Relaxed structures: Fm-3m CeO2(111) on Pc Ag2ZnSiS4(010)

4 cells of CeO2(111) on 1 of Ag2ZnSiS4(010), with [1-21] along [100]; the film is strained by +2.5% and −3.6% in the plane and +1.0% along its normal. The learned potential PET-MAD placed the film on the substrate, for up to three pairs of terminations. DFT then relaxed up to 6 Å on each side of the interface, with the rest of the substrate held and the rest of the film rigid, and the same atoms of each slab alone.

The interface (12 Ag, 24 Ce, 48 O, 24 S, 6 Si and 6 Zn atoms), relaxed in r2SCAN+rVV10:
120
Lattice="6.4021 0 0 -0.0649 7.8577 0 0 0 50.4" pbc="T T F"
S 3.693 6.219 6.687
S 4.041 1.838 7.011
S 1.083 0.064 7.614
Ag 5.93 5.83 7.566
Si 3.239 0.031 7.826
Zn 6.156 1.883 7.751
Ag 3.35 4.118 8.04
S 0.747 3.829 8.384
S 3.788 7.838 9.913
Ag -0.065 7.834 9.967
Si 0.008 3.986 10.39
S 4.279 4.074 10.459
Ag 3.086 1.981 11.224
S 0.851 5.757 11.214
Zn 3.191 5.993 11.165
S 0.596 2.172 11.359
S 3.778 6.128 13.436
S 4.054 1.79 13.593
Zn 6.378 2.027 13.609
Ag 6.261 5.905 13.57
S 1.091 0.139 14.361
Si 3.217 0.037 14.46
Ag 3.169 3.929 14.664
S 0.648 3.872 14.836
S 3.817 7.801 16.487
Ag 0 0 16.659
Si -0.017 3.966 16.863
S 4.26 4.068 16.962
S 0.821 5.719 17.73
Zn 3.145 5.955 17.714
Ag 3.092 1.976 17.753
S 0.61 2.199 17.887
S 3.751 6.071 19.988
S 4.069 1.768 20.132
Zn -0.012 2.051 20.14
Ag 6.22 5.929 20.084
S 1.113 0.141 20.786
Si 3.224 0.007 20.982
S 0.625 3.908 21.325
Ag 3.159 3.857 21.292
S 3.816 7.76 23.022
Ag 6.328 7.774 23.032
Si 0.014 3.913 23.379
S 4.282 4.05 23.6
Ag 2.986 1.969 24.055
S 0.811 5.721 24.172
S 0.519 2.085 24.278
Zn 3.127 5.932 24.262
O 3.263 6.073 26.196
O 3.264 2.012 26.428
O 0.067 0.043 26.517
O 0.014 4.029 26.612
Ce 4.379 0.09 27.236
Ce 1.138 2.036 27.192
Ce 4.352 3.983 27.208
Ce 1.067 5.985 27.198
O 2.252 0.038 28.01
O 5.399 2.025 28.014
O 2.258 4.063 27.957
O 5.298 5.979 28.018
O 1.212 2.052 29.514
O 1.137 5.955 29.528
O 4.418 0.083 29.569
O 4.39 3.983 29.553
Ce 2.282 0.072 30.344
Ce 2.252 4 30.337
Ce 5.428 5.96 30.348
Ce 5.469 2.037 30.353
O 0.159 0.075 31.135
O 3.328 2.037 31.141
O 0.124 3.995 31.14
O 3.291 5.959 31.128
O 2.341 0.063 32.709
O 5.526 2.027 32.709
O 2.308 3.992 32.709
O 5.493 5.956 32.709
Ce 0.198 0.063 33.502
Ce 3.383 2.028 33.502
Ce 0.166 3.992 33.502
Ce 3.35 5.957 33.502
O 4.458 0.064 34.294
O 1.241 2.029 34.294
O 4.426 3.993 34.294
O 1.208 5.958 34.294
O 0.207 0.063 35.87
O 3.391 2.027 35.87
O 0.174 3.992 35.87
O 3.359 5.956 35.87
Ce 4.466 0.063 36.663
Ce 1.249 2.028 36.663
Ce 4.434 3.992 36.663
Ce 1.217 5.957 36.663
O 2.324 0.064 37.455
O 5.509 2.029 37.455
O 2.292 3.993 37.455
O 5.476 5.958 37.455
O 4.519 0.058 39.019
O 1.302 2.023 39.019
O 4.487 3.987 39.019
O 1.269 5.952 39.019
Ce 2.385 0.054 39.807
Ce 5.57 2.018 39.807
Ce 2.353 3.983 39.807
Ce 5.537 5.947 39.807
O 0.256 0.054 40.612
O 3.441 2.019 40.612
O 0.223 3.983 40.612
O 3.408 5.948 40.612
O 2.451 0.046 42.143
O 5.636 2.011 42.143
O 2.418 3.975 42.143
O 5.603 5.939 42.143
Ce 0.299 0.049 42.95
Ce 3.484 2.013 42.95
Ce 0.266 3.977 42.95
Ce 3.451 5.942 42.95
O 4.64 0.036 43.725
O 1.423 2.001 43.725
O 4.608 3.965 43.725
O 1.391 5.93 43.725

The strained slab of Fm-3m CeO2(111) alone (24 Ce and 48 O atoms), relaxed in r2SCAN+rVV10:
72
Lattice="6.4021 0 0 -0.0649 7.8577 0 0 0 30.72" pbc="T T F"
O 0.036 0.089 6.706
O 3.22 2.053 6.706
O 0.003 4.018 6.706
O 3.188 5.982 6.706
Ce 4.368 0.078 7.489
Ce 1.151 2.042 7.489
Ce 4.335 4.006 7.489
Ce 1.118 5.971 7.489
O 2.22 0.08 8.285
O 5.405 2.044 8.285
O 2.188 4.009 8.285
O 5.372 5.973 8.285
O 4.416 0.072 9.816
O 1.198 2.037 9.816
O 4.383 4.001 9.816
O 1.166 5.965 9.816
Ce 2.282 0.071 10.622
Ce 5.467 2.035 10.622
Ce 2.25 4 10.622
Ce 5.435 5.964 10.622
O 0.15 0.07 11.416
O 3.335 2.034 11.416
O 0.118 3.999 11.416
O 3.302 5.963 11.416
O 2.344 0.063 12.987
O 5.529 2.027 12.987
O 2.312 3.992 12.987
O 5.496 5.956 12.987
Ce 0.201 0.063 13.78
Ce 3.386 2.028 13.78
Ce 0.169 3.992 13.78
Ce 3.354 5.957 13.78
O 4.461 0.064 14.572
O 1.244 2.029 14.572
O 4.429 3.993 14.572
O 1.212 5.958 14.572
O 0.21 0.063 16.148
O 3.395 2.027 16.148
O 0.177 3.992 16.148
O 3.362 5.956 16.148
Ce 4.469 0.063 16.941
Ce 1.252 2.028 16.941
Ce 4.437 3.992 16.941
Ce 1.22 5.957 16.941
O 2.327 0.064 17.733
O 5.512 2.029 17.733
O 2.295 3.993 17.733
O 5.48 5.958 17.733
O 4.522 0.058 19.297
O 1.305 2.023 19.297
O 4.49 3.987 19.297
O 1.272 5.952 19.297
Ce 2.388 0.054 20.085
Ce 5.573 2.018 20.085
Ce 2.356 3.983 20.085
Ce 5.54 5.947 20.085
O 0.259 0.054 20.89
O 3.444 2.019 20.89
O 0.226 3.983 20.89
O 3.411 5.948 20.89
O 2.454 0.046 22.421
O 5.639 2.011 22.421
O 2.422 3.975 22.421
O 5.606 5.94 22.421
Ce 0.302 0.049 23.228
Ce 3.487 2.013 23.228
Ce 0.27 3.977 23.228
Ce 3.454 5.942 23.228
O 4.644 0.037 24.003
O 1.426 2.001 24.003
O 4.611 3.965 24.003
O 1.394 5.93 24.003
